Relaxed structures from a DFT study of these cases:
- a full inhibitor layer of (dimethylamino)trimethylsilane (bound by SiMe3(NMe2) → SiC5H14N* + ½ H2) on bare Pt(111)
- an inhibitor layer of (dimethylamino)trimethylsilane (bound by SiMe3(NMe2) → SiC5H14N* + ½ H2) on bare Pt(111)

They can include metastable forms and reference structures, such as a clean host or a free molecule. Learned potentials proposed many of the starting structures, and made any amorphous part.

A slab (Pt100), relaxed in r2SCAN+rVV10 with the first 50 atoms held:
100
Lattice="13.878 0 0 -6.939 12.0187 0 0 0 25" pbc="T T F"
Pt 0 1.602 6
Pt 2.776 1.602 6
Pt 5.551 1.602 6
Pt 8.327 1.602 6
Pt 11.102 1.602 6
Pt -1.388 4.006 6
Pt 1.388 4.006 6
Pt 4.163 4.006 6
Pt 6.939 4.006 6
Pt 9.715 4.006 6
Pt -2.776 6.41 6
Pt 0 6.41 6
Pt 2.776 6.41 6
Pt 5.551 6.41 6
Pt 8.327 6.41 6
Pt -4.163 8.814 6
Pt -1.388 8.814 6
Pt 1.388 8.814 6
Pt 4.163 8.814 6
Pt 6.939 8.814 6
Pt -5.551 11.217 6
Pt -2.776 11.217 6
Pt 0 11.217 6
Pt 2.776 11.217 6
Pt 5.551 11.217 6
Pt 1.388 0.801 8.266
Pt 4.163 0.801 8.266
Pt 6.939 0.801 8.266
Pt 9.715 0.801 8.266
Pt 12.49 0.801 8.266
Pt 0 3.205 8.266
Pt 2.776 3.205 8.266
Pt 5.551 3.205 8.266
Pt 8.327 3.205 8.266
Pt 11.102 3.205 8.266
Pt -1.388 5.609 8.266
Pt 1.388 5.609 8.266
Pt 4.163 5.609 8.266
Pt 6.939 5.609 8.266
Pt 9.715 5.609 8.266
Pt -2.776 8.012 8.266
Pt 0 8.012 8.266
Pt 2.776 8.012 8.266
Pt 5.551 8.012 8.266
Pt 8.327 8.012 8.266
Pt -4.163 10.416 8.266
Pt -1.388 10.416 8.266
Pt 1.388 10.416 8.266
Pt 4.163 10.416 8.266
Pt 6.939 10.416 8.266
Pt -1.384 2.402 10.51
Pt 1.391 2.402 10.51
Pt 4.167 2.402 10.51
Pt 6.944 2.401 10.51
Pt 9.719 2.402 10.51
Pt -2.772 4.806 10.51
Pt 0.004 4.806 10.51
Pt 2.78 4.806 10.51
Pt 5.556 4.806 10.51
Pt 8.331 4.806 10.51
Pt -4.16 7.21 10.51
Pt -1.383 7.209 10.51
Pt 1.392 7.209 10.51
Pt 4.167 7.21 10.51
Pt 6.942 7.209 10.51
Pt -5.547 9.613 10.51
Pt -2.771 9.613 10.51
Pt 0.004 9.612 10.51
Pt 2.779 9.614 10.51
Pt 5.555 9.613 10.51
Pt -6.934 12.016 10.51
Pt -4.159 12.017 10.51
Pt -1.385 12.017 10.51
Pt 1.392 12.017 10.51
Pt 4.168 12.017 10.51
Pt 0.006 1.6 12.787
Pt 2.781 1.6 12.788
Pt 5.557 1.6 12.787
Pt 8.333 1.6 12.788
Pt 11.108 1.6 12.788
Pt -1.382 4.004 12.788
Pt 1.394 4.004 12.788
Pt 4.169 4.004 12.791
Pt 6.945 4.004 12.788
Pt 9.72 4.004 12.788
Pt -2.77 6.408 12.788
Pt 0.006 6.408 12.788
Pt 2.781 6.408 12.79
Pt 5.557 6.408 12.788
Pt 8.333 6.408 12.788
Pt -4.157 8.812 12.789
Pt -1.382 8.811 12.789
Pt 1.393 8.811 12.787
Pt 4.169 8.811 12.788
Pt 6.945 8.811 12.788
Pt -5.545 11.215 12.788
Pt -2.77 11.215 12.788
Pt 0.005 11.215 12.788
Pt 2.782 11.215 12.788
Pt 5.557 11.215 12.788

A slab (C10H28N2Pt100Si2), relaxed in r2SCAN+rVV10 with the first 50 atoms held:
142
Lattice="13.878 0 0 -6.939 12.0187 0 0 0 25" pbc="T T F"
Pt 0 1.602 6
Pt 2.776 1.602 6
Pt 5.551 1.602 6
Pt 8.327 1.602 6
Pt 11.102 1.602 6
Pt -1.388 4.006 6
Pt 1.388 4.006 6
Pt 4.163 4.006 6
Pt 6.939 4.006 6
Pt 9.715 4.006 6
Pt -2.776 6.41 6
Pt 0 6.41 6
Pt 2.776 6.41 6
Pt 5.551 6.41 6
Pt 8.327 6.41 6
Pt -4.163 8.814 6
Pt -1.388 8.814 6
Pt 1.388 8.814 6
Pt 4.163 8.814 6
Pt 6.939 8.814 6
Pt -5.551 11.217 6
Pt -2.776 11.217 6
Pt 0 11.217 6
Pt 2.776 11.217 6
Pt 5.551 11.217 6
Pt 1.388 0.801 8.266
Pt 4.163 0.801 8.266
Pt 6.939 0.801 8.266
Pt 9.715 0.801 8.266
Pt 12.49 0.801 8.266
Pt 0 3.205 8.266
Pt 2.776 3.205 8.266
Pt 5.551 3.205 8.266
Pt 8.327 3.205 8.266
Pt 11.102 3.205 8.266
Pt -1.388 5.609 8.266
Pt 1.388 5.609 8.266
Pt 4.163 5.609 8.266
Pt 6.939 5.609 8.266
Pt 9.715 5.609 8.266
Pt -2.776 8.012 8.266
Pt 0 8.012 8.266
Pt 2.776 8.012 8.266
Pt 5.551 8.012 8.266
Pt 8.327 8.012 8.266
Pt -4.163 10.416 8.266
Pt -1.388 10.416 8.266
Pt 1.388 10.416 8.266
Pt 4.163 10.416 8.266
Pt 6.939 10.416 8.266
Pt 0.009 0.03 10.526
Pt 2.784 0.008 10.491
Pt -1.374 2.388 10.533
Pt 4.165 2.392 10.492
Pt 6.952 2.404 10.493
Pt 9.72 2.398 10.491
Pt -2.757 4.799 10.492
Pt 2.749 4.779 10.549
Pt 5.543 4.803 10.494
Pt 8.333 4.811 10.504
Pt -1.382 7.205 10.484
Pt 1.397 7.217 10.489
Pt 4.171 7.203 10.491
Pt 6.944 7.208 10.506
Pt 9.713 7.206 10.506
Pt -5.55 9.623 10.501
Pt -2.781 9.609 10.494
Pt 2.793 9.627 10.537
Pt 5.567 9.618 10.497
Pt 4.148 12.008 10.529
Pt 1.369 2.416 10.606
Pt 0.024 4.788 10.553
Pt 0.01 9.631 10.551
Pt -1.349 12.002 10.551
Pt 1.392 11.985 10.602
Pt 2.808 1.577 12.774
Pt 5.565 1.619 12.767
Pt 8.34 1.627 12.765
Pt 11.101 1.613 12.764
Pt -1.416 4.015 12.772
Pt 4.201 4.004 12.771
Pt 6.954 4.02 12.782
Pt 9.715 4.019 12.781
Pt -2.781 6.405 12.784
Pt -0.003 6.429 12.751
Pt 2.805 6.412 12.763
Pt 5.572 6.4 12.791
Pt 8.334 6.409 12.8
Pt -4.164 8.798 12.791
Pt -1.405 8.793 12.753
Pt 1.423 8.78 12.767
Pt 4.2 8.786 12.776
Pt 6.957 8.797 12.791
Pt -5.536 11.195 12.779
Pt -2.781 11.196 12.764
Pt 5.584 11.195 12.757
Pt -0.011 1.577 12.972
Pt 1.401 3.993 13.006
Pt 0.025 11.213 13.001
Pt 2.826 11.205 12.966
C -0.215 1.545 15.019
C 2.969 11.121 15.016
H 3.382 1.683 15.097
H 7.876 2.132 15.085
H 0.332 5.968 15.143
N 1.364 4.118 15.194
H -1.056 9.259 15.155
N -0.041 11.119 15.189
H -0.219 0.496 15.341
H 12.679 1.963 15.263
H -0.713 4.552 15.348
H 2.714 5.742 15.319
H 0.704 9.135 15.344
H 3.136 10.074 15.292
H -2.131 11.397 15.308
H 3.867 11.677 15.317
H 5.752 0.876 15.359
H 3.482 4.148 15.361
C 0.246 4.991 15.634
C -0.179 9.71 15.635
C 2.62 4.721 15.704
C -1.219 11.86 15.699
Si 1.127 2.442 15.916
Si 1.506 11.822 15.901
C 2.769 1.572 16.002
C 8.316 1.658 15.972
H 2.587 0.502 16.133
H 9.32 2.077 16.083
H 0.287 5.13 16.719
H -0.31 9.675 16.722
H 7.723 1.965 16.839
H 2.601 4.752 16.802
H -1.24 11.825 16.796
H 3.354 1.931 16.854
C 0.571 2.685 17.694
C 1.592 11.244 17.687
H -0.443 3.078 17.774
H 1.798 10.177 17.783
H 0.58 1.702 18.175
H 2.419 11.78 18.162
H 1.238 3.329 18.273
H 0.691 11.476 18.262
